Relaxed structures: Im-3m Mo(100) on Pnma IrGe(101)

6 cells of Mo(100) on 2 of IrGe(101), with [021] along [010]; the film is strained by +4.3% and −4.3% in the plane and +0.2% along its normal. The learned potential PET-MAD placed the film on the substrate, for up to three pairs of terminations. DFT then relaxed up to 6 Å on each side of the interface, with the rest of the substrate held and the rest of the film rigid, and the same atoms of each slab alone.

The interface (Ge24Ir24Mo48), relaxed in r2SCAN+rVV10:
96
Lattice="-7.1016 0 0 -3.5508 -8.3684 0 0 0 38.4" pbc="T T F"
Ge -6.224 -4.244 7.294
Ge -2.673 -4.244 7.294
Ge -9.77 -7.806 7.827
Ge -6.219 -7.806 7.827
Ir -7.997 -6.003 7.989
Ir -4.447 -6.003 7.989
Ir -6.216 -1.893 8.142
Ir -2.666 -1.893 8.142
Ir -4.442 -0.001 9.635
Ir -0.891 -0.001 9.635
Ir -6.216 -4.261 9.739
Ir -2.665 -4.261 9.739
Ge -7.991 -2.496 9.735
Ge -4.44 -2.496 9.735
Ge -7.989 -5.987 10.432
Ge -4.438 -5.987 10.432
Ge -9.767 -8.085 11.359
Ge -6.217 -8.085 11.359
Ge -6.212 -3.18 12.015
Ge -2.662 -3.18 12.015
Ir -6.212 -5.671 12.139
Ir -2.662 -5.671 12.139
Ir -4.438 -1.462 12.091
Ir -0.887 -1.462 12.091
Ir -4.359 -3.684 13.828
Ir -9.743 -7.942 13.854
Ir -6.246 -7.92 13.85
Ge -4.422 -6.233 13.861
Ir -8.082 -3.731 13.855
Ge -8.008 -6.191 13.984
Ge -0.93 -1.277 14.524
Ge -4.405 -1.28 14.595
Ge -6.25 -3.398 15.412
Ge -2.652 -3.451 15.658
Ir -4.612 -5.178 16.094
Ge -6.304 -6.934 16.23
Ge -9.821 -6.818 16.21
Ir -6.26 -0.973 16.253
Ir -2.576 -0.974 16.349
Ir -7.978 -5.21 16.408
Ge -4.459 -1.607 17.822
Ir -4.472 -7.288 18.039
Ir -6.326 -3.354 17.959
Ge -0.716 -1.359 18.104
Ir -2.421 -3.146 18.19
Ge -4.349 -4.731 18.397
Ir -7.271 -7.655 18.762
Ge -8.045 -5.215 18.879
Mo -9.641 -7.274 19.929
Mo -5.81 -5.787 20.216
Mo -7.366 -2.92 20.319
Mo -4.322 -1.624 20.34
Mo -1.572 -0.255 20.263
Mo -2.963 -4.474 20.456
Mo -7.116 -7.873 21.715
Mo -6.443 -0.91 21.741
Mo -8.089 -5.126 21.806
Mo -5.205 -3.699 21.808
Mo -2.311 -2.317 21.848
Mo -4.045 -6.516 21.88
Mo -9.07 -7.187 23.378
Mo -6.092 -5.787 23.398
Mo -3.146 -4.381 23.44
Mo -7.288 -2.993 23.406
Mo -4.371 -1.606 23.403
Mo -1.431 -0.224 23.37
Mo -7.022 -7.874 24.903
Mo -4.052 -6.491 24.942
Mo -8.193 -5.094 24.928
Mo -5.239 -3.703 24.929
Mo -2.286 -2.3 24.94
Mo -6.423 -0.901 24.919
Mo -9.082 -7.178 26.532
Mo -6.123 -5.783 26.532
Mo -3.164 -4.388 26.532
Mo -7.307 -2.993 26.532
Mo -4.348 -1.599 26.532
Mo -1.389 -0.204 26.532
Mo -7.009 -7.873 28.069
Mo -4.05 -6.478 28.069
Mo -8.193 -5.083 28.069
Mo -5.234 -3.689 28.069
Mo -2.275 -2.294 28.069
Mo -6.418 -0.899 28.069
Mo -9.081 -7.176 29.729
Mo -6.122 -5.781 29.729
Mo -3.163 -4.386 29.729
Mo -7.306 -2.992 29.729
Mo -4.347 -1.597 29.729
Mo -1.388 -0.202 29.729
Mo -7.005 -7.874 31.092
Mo -4.046 -6.479 31.092
Mo -8.189 -5.085 31.092
Mo -5.23 -3.69 31.092
Mo -2.271 -2.295 31.092
Mo -6.413 -0.9 31.092

The strained slab of Im-3m Mo(100) alone (Mo48), relaxed in r2SCAN+rVV10:
48
Lattice="-7.1016 0 0 -3.5508 -8.3684 0 0 0 24" pbc="T T F"
Mo -9.373 -7.141 6.631
Mo -2.918 -4.403 6.632
Mo -7.598 -2.958 6.631
Mo -1.142 -0.218 6.633
Mo -6.135 -5.753 6.684
Mo -4.359 -1.569 6.684
Mo -7.031 -7.859 8.007
Mo -5.255 -3.675 8.007
Mo -4.115 -6.454 8.082
Mo -8.172 -5.082 8.08
Mo -2.339 -2.27 8.082
Mo -6.397 -0.897 8.08
Mo -9.093 -7.161 9.668
Mo -6.143 -5.768 9.714
Mo -3.193 -4.374 9.669
Mo -7.317 -2.977 9.668
Mo -4.367 -1.584 9.713
Mo -1.418 -0.191 9.668
Mo -7.031 -7.86 11.199
Mo -4.077 -6.469 11.22
Mo -8.21 -5.068 11.219
Mo -5.255 -3.676 11.2
Mo -2.302 -2.284 11.22
Mo -6.434 -0.884 11.219
Mo -9.102 -7.163 12.818
Mo -6.143 -5.768 12.818
Mo -3.184 -4.374 12.818
Mo -7.327 -2.979 12.818
Mo -4.368 -1.584 12.818
Mo -1.409 -0.189 12.818
Mo -7.029 -7.858 14.355
Mo -4.071 -6.464 14.355
Mo -8.213 -5.069 14.355
Mo -5.254 -3.674 14.355
Mo -2.295 -2.279 14.355
Mo -6.438 -0.885 14.355
Mo -9.101 -7.161 16.015
Mo -6.142 -5.767 16.015
Mo -3.183 -4.372 16.015
Mo -7.326 -2.977 16.015
Mo -4.367 -1.582 16.015
Mo -1.408 -0.188 16.015
Mo -7.025 -7.859 17.378
Mo -4.066 -6.465 17.378
Mo -8.209 -5.07 17.378
Mo -5.25 -3.675 17.378
Mo -2.291 -2.28 17.378
Mo -6.434 -0.886 17.378
